Relaxed point defects in CuBC4N4 (P-43m)

Each is one defect in a periodic cell, named by the atoms that it adds and removes. Nearby atoms may have rearranged, and its site needn't be the most stable one. Unless it was free, the lattice is the bulk crystal's, which may come from another functional.

O in place of one N atom (B8C32Cu8N31O, charge +1), loosely relaxed in r2SCAN:
80
Lattice="10.7706 0 0 0 10.7706 0 0 0 10.7706" pbc="T T T"
Cu 5.382 0.002 0.002
Cu 0.001 5.382 0.001
Cu 5.39 5.389 0.01
N 6.477 1.118 1.12
N 9.678 4.248 1.113
N 4.309 4.31 1.113
N 1.121 6.47 1.12
N 6.5 6.498 1.12
N 9.591 9.585 1.086
N 4.249 9.676 1.113
O 1.207 1.231 1.226
C 7.146 1.787 1.788
C 8.991 3.595 1.779
C 3.67 3.672 1.838
C 1.788 7.141 1.787
C 7.149 7.148 1.822
C 3.594 8.989 1.779
C 8.955 8.951 1.816
C 1.868 1.876 1.876
B 8.066 2.696 2.693
B 2.692 8.067 2.692
B 8.052 8.053 2.742
B 2.806 2.807 2.808
C 8.989 1.779 3.591
C 7.157 3.607 3.605
C 8.972 7.149 3.639
C 3.606 7.16 3.603
C 1.779 8.991 3.594
C 7.148 8.973 3.64
C 3.675 1.833 3.664
C 1.838 3.679 3.666
N 9.676 1.112 4.244
N 1.112 9.677 4.248
N 4.316 1.109 4.301
N 1.111 4.318 4.303
N 6.492 4.277 4.275
N 4.276 6.494 4.273
N 9.661 6.496 4.299
N 6.495 9.662 4.3
Cu 0 0.002 5.381
Cu 5.391 0.009 5.389
Cu 0.009 5.391 5.389
Cu 5.389 5.391 5.39
N 1.12 1.118 6.474
N 6.501 1.12 6.499
N 4.275 4.275 6.493
N 9.659 4.305 6.497
N 1.122 6.498 6.497
N 6.505 6.505 6.504
N 4.306 9.656 6.497
N 9.66 9.658 6.484
C 1.788 1.786 7.145
C 7.15 1.822 7.149
C 1.826 7.147 7.146
C 3.645 8.968 7.149
C 3.605 3.605 7.16
C 8.971 3.645 7.151
C 7.173 7.174 7.173
C 8.994 8.993 7.16
B 2.692 2.694 8.069
B 8.054 2.742 8.054
B 2.741 8.052 8.053
B 8.085 8.086 8.087
C 3.593 1.781 8.995
C 8.953 1.811 8.952
C 1.781 3.595 8.996
C 7.152 3.645 8.972
C 3.647 7.151 8.969
C 8.995 7.164 8.998
C 1.812 8.952 8.952
C 7.163 8.994 8.999
N 9.587 1.08 9.585
N 1.079 9.585 9.586
N 4.246 1.115 9.682
N 1.115 4.249 9.684
N 6.499 4.306 9.659
N 4.308 6.498 9.657
N 9.661 6.49 9.665
N 6.489 9.66 9.666
Cu 10.369 10.368 10.372

O in place of one N atom (B8C32Cu8N31O, charge -1), loosely relaxed in r2SCAN:
80
Lattice="10.7706 0 0 0 10.7706 0 0 0 10.7706" pbc="T T T"
N 6.495 1.123 1.09
N 4.338 4.232 1.077
N 9.605 4.334 1.068
N 1.094 6.536 1.106
N 6.563 6.459 1.073
N 4.262 9.656 1.089
N 9.67 9.581 1.153
C 1.407 2.009 1.271
O 1.259 0.851 1.356
C 8.952 3.658 1.743
C 7.154 1.804 1.756
C 7.207 7.108 1.784
C 1.768 7.194 1.779
C 9.007 8.915 1.829
C 3.592 9.001 1.769
C 3.768 3.677 1.936
B 8.062 2.729 2.661
B 8.092 8 2.733
B 2.683 8.099 2.694
B 3.016 2.954 3.013
C 8.984 1.815 3.567
C 7.152 3.631 3.581
C 3.597 7.178 3.593
C 7.172 8.91 3.626
C 1.759 9.001 3.603
C 3.704 1.813 3.693
C 1.925 3.683 3.737
C 8.978 7.085 3.658
N 4.241 0.919 4.231
N 9.648 1.141 4.235
N 1.075 4.249 4.313
N 6.494 4.297 4.261
N 4.269 6.515 4.263
N 6.519 9.582 4.307
N 1.079 9.656 4.273
N 9.635 6.439 4.36
Cu 10.759 0.028 5.362
Cu 5.373 5.383 5.373
Cu 5.383 10.675 5.382
Cu 10.76 5.338 5.456
N 6.504 1.015 6.493
N 1.095 1.133 6.475
N 9.654 4.226 6.545
N 4.266 4.284 6.488
N 6.482 6.515 6.473
N 4.315 9.58 6.52
N 9.623 9.706 6.476
N 1.074 6.47 6.561
C 1.76 1.811 7.138
C 3.586 3.618 7.147
C 7.143 7.197 7.137
C 8.952 9.034 7.138
C 7.181 1.667 7.171
C 8.995 3.516 7.181
C 1.774 7.126 7.212
C 3.63 8.916 7.177
B 8.083 2.596 8.075
B 2.655 2.731 8.062
B 2.729 8.013 8.098
B 8.043 8.118 8.052
C 1.733 3.677 8.931
C 9.011 1.712 9
C 3.559 1.817 8.987
C 7.187 3.517 8.986
C 3.66 7.101 8.982
C 8.964 7.227 8.98
C 1.835 8.934 9.016
C 7.126 9.035 8.955
N 4.229 1.139 9.646
N 6.549 4.228 9.641
N 1.055 4.363 9.572
N 4.364 6.448 9.631
N 6.462 9.705 9.627
N 9.695 1.076 9.684
N 9.637 6.574 9.661
N 1.167 9.604 9.684
Cu 5.457 5.338 10.748
Cu 10.652 10.558 10.658
Cu 5.357 0.027 10.766
Cu 10.758 5.435 10.76

O in place of one N atom (B8C32Cu8N31O, charge -3), loosely relaxed in r2SCAN:
80
Lattice="10.7706 0 0 0 10.7706 0 0 0 10.7706" pbc="T T T"
Cu 5.587 5.479 0.003
Cu 5.292 10.749 0.084
N 9.58 4.273 1.024
N 4.361 4.409 1.041
N 6.47 1.051 1.12
N 1.15 6.35 1.146
N 6.706 6.544 1.13
N 4.27 9.548 1.148
C 1.405 1.673 1.349
N 9.689 9.751 1.264
O 1.59 0.579 1.632
C 8.946 3.582 1.704
C 7.18 1.706 1.76
C 1.818 7.018 1.816
C 7.334 7.206 1.844
C 3.629 8.847 1.81
C 3.779 3.899 1.924
C 9.083 9.095 2.007
B 8.109 2.63 2.638
B 2.733 7.929 2.725
B 8.153 8.124 2.84
B 3.069 3.225 3.045
C 9.102 1.759 3.499
C 3.664 1.997 3.635
C 7.203 3.497 3.592
C 3.652 7.034 3.64
C 1.828 8.848 3.63
C 1.929 3.881 3.743
C 7.144 9.005 3.659
C 9.018 7.229 3.804
N 4.13 1.019 4.089
N 9.839 1.127 4.131
N 6.424 9.701 4.239
N 6.519 4.13 4.28
N 1.039 4.39 4.318
N 4.316 6.353 4.301
N 1.172 9.552 4.274
N 9.661 6.569 4.504
Cu 5.285 0.039 5.285
Cu 0.089 10.747 5.293
Cu 5.395 5.189 5.396
Cu 0.01 5.437 5.577
N 9.579 9.721 6.31
N 6.366 1.211 6.378
N 4.229 9.72 6.432
N 1.14 1.035 6.478
N 4.268 4.132 6.51
N 6.541 6.258 6.544
N 9.721 4.255 6.638
N 1.155 6.516 6.674
C 8.634 9.229 6.809
C 6.949 7.288 6.949
C 7.054 1.842 7.066
C 3.647 9.021 7.147
C 1.767 1.7 7.19
C 3.581 3.508 7.203
C 9.019 3.543 7.221
C 1.854 7.188 7.309
B 7.448 8.595 7.444
B 8.032 2.623 8.037
B 2.629 2.644 8.115
B 2.828 8.123 8.138
C 6.8 9.247 8.612
C 8.84 1.541 8.857
C 1.68 3.596 8.936
C 7.212 3.548 9.015
C 3.796 7.242 9.015
C 3.488 1.783 9.121
C 1.976 9.078 9.069
N 9.373 0.658 9.386
N 6.285 9.757 9.539
N 0.994 4.288 9.562
N 6.631 4.271 9.708
N 4.508 6.593 9.656
C 9.653 7.929 9.702
N 1.231 9.73 9.679
N 9.758 6.769 9.817
N 4.117 1.15 9.859
Cu 9.988 9.764 10.013
Cu 10.741 5.365 10.755

O in place of one N atom (B8C32Cu8N31O, charge -2, atomic moments summing to 0.5 μB), loosely relaxed in r2SCAN:
80
Lattice="10.7706 0 0 0 10.7706 0 0 0 10.7706" pbc="T T T"
Cu 5.319 0.059 0.004
Cu 0.001 5.388 0.001
N 4.335 4.227 1.035
N 9.528 9.488 1.005
N 6.456 1.161 1.105
N 9.646 4.297 1.103
N 6.546 6.443 1.118
N 1.112 6.5 1.12
N 4.254 9.665 1.109
C 1.424 1.791 1.306
O 1.409 0.665 1.527
C 7.127 1.825 1.777
C 8.978 3.63 1.772
C 1.783 7.159 1.794
C 8.961 8.908 1.847
C 3.59 9.002 1.786
C 7.161 7.073 1.873
C 3.829 3.727 1.969
B 8.061 2.725 2.685
B 2.692 8.079 2.701
B 8.069 8.003 2.76
B 3.158 3.077 3.125
C 8.973 1.798 3.588
C 7.176 3.652 3.607
C 3.626 7.193 3.61
C 1.777 8.979 3.621
C 3.742 1.853 3.732
C 8.986 7.117 3.675
C 7.156 8.915 3.654
C 1.979 3.725 3.755
N 4.194 0.873 4.2
N 9.645 1.123 4.247
N 1.039 4.228 4.248
N 6.541 4.342 4.285
N 4.316 6.552 4.283
N 1.1 9.634 4.293
N 6.504 9.595 4.326
N 9.664 6.479 4.363
Cu 0.003 0.02 5.369
Cu 0.008 5.354 5.401
Cu 5.408 5.447 5.386
Cu 5.374 10.688 5.385
N 1.104 1.148 6.474
N 6.432 1.079 6.47
N 4.313 4.328 6.505
N 9.654 4.261 6.498
N 1.122 6.419 6.526
N 6.537 6.552 6.534
N 4.315 9.589 6.513
N 9.636 9.701 6.466
C 1.772 1.832 7.127
C 7.084 1.801 7.103
C 8.964 3.571 7.122
C 3.622 3.655 7.146
C 1.862 7.054 7.155
C 7.189 7.232 7.21
C 3.64 8.908 7.162
C 9.003 9.064 7.201
B 2.684 2.749 8.039
B 8.035 2.67 8.02
B 2.745 7.99 8.068
B 8.1 8.171 8.137
C 8.934 1.759 8.925
C 7.161 3.6 8.942
C 1.775 3.677 8.937
C 3.571 1.835 8.973
C 3.675 7.117 8.989
C 1.825 8.892 8.954
C 7.17 9.08 9.033
C 9.009 7.269 9.061
N 9.527 0.947 9.525
N 0.993 9.481 9.526
N 4.222 1.156 9.648
N 1.105 4.346 9.603
N 6.545 4.299 9.629
N 4.379 6.488 9.66
N 9.641 6.534 9.702
N 6.446 9.728 9.667
Cu 10.286 10.234 10.293
Cu 5.461 5.374 10.759

O in place of one N atom (B8C32Cu8N31O, atomic moments summing to 0.6 μB), loosely relaxed in r2SCAN:
80
Lattice="10.7706 0 0 0 10.7706 0 0 0 10.7706" pbc="T T T"
Cu 5.329 5.327 0.009
Cu 10.763 5.38 0.005
Cu 5.377 10.766 0.004
O 1.4 1.391 0.826
N 6.498 1.107 1.103
N 4.182 4.182 1.056
N 9.658 4.264 1.123
N 6.44 6.434 1.14
N 1.109 6.495 1.102
N 4.266 9.656 1.124
N 9.646 9.644 1.151
C 7.161 1.778 1.776
C 3.539 3.542 1.78
C 8.985 3.599 1.791
C 7.116 7.113 1.791
C 1.779 7.159 1.775
C 3.6 8.983 1.792
C 8.962 8.958 1.788
C 1.62 1.615 1.971
B 8.066 2.688 2.698
B 8.035 8.038 2.685
B 2.683 8.069 2.698
B 2.669 2.669 2.75
C 3.621 1.788 3.636
C 8.977 1.775 3.61
C 1.796 3.626 3.638
C 7.157 3.605 3.606
C 8.955 7.141 3.6
C 3.603 7.16 3.602
C 1.773 8.979 3.614
C 7.139 8.953 3.604
N 4.317 1.127 4.286
N 9.644 1.103 4.276
N 1.136 4.323 4.287
N 6.49 4.272 4.277
N 4.269 6.493 4.273
N 9.653 6.51 4.274
N 1.1 9.646 4.28
N 6.508 9.65 4.28
Cu 5.452 0.024 5.391
Cu 10.768 0 5.387
Cu 5.383 5.387 5.385
Cu 0.027 5.454 5.388
N 1.108 1.105 6.504
N 6.567 1.153 6.474
N 4.265 4.262 6.488
N 9.709 4.35 6.525
N 6.489 6.49 6.51
N 1.158 6.564 6.473
N 4.353 9.701 6.528
N 9.656 9.655 6.509
C 7.224 1.833 7.144
C 1.836 7.222 7.143
C 1.776 1.774 7.172
C 3.596 3.593 7.156
C 9.032 3.679 7.182
C 7.158 7.16 7.176
C 3.679 9.027 7.185
C 8.986 8.984 7.174
B 2.685 2.691 8.084
B 8.113 2.753 8.069
B 2.749 8.114 8.073
B 8.07 8.073 8.085
C 3.598 1.77 8.988
C 9.01 1.837 8.991
C 1.767 3.602 8.993
C 7.174 3.637 8.976
C 3.639 7.176 8.977
C 8.981 7.159 8.995
C 1.833 9.01 8.995
C 7.155 8.981 8.997
N 4.272 1.099 9.647
N 9.647 1.141 9.662
N 1.096 4.275 9.653
N 6.478 4.27 9.652
N 4.273 6.48 9.651
N 9.648 6.494 9.669
N 1.131 9.645 9.663
N 6.49 9.648 9.672
Cu 10.582 10.587 10.595
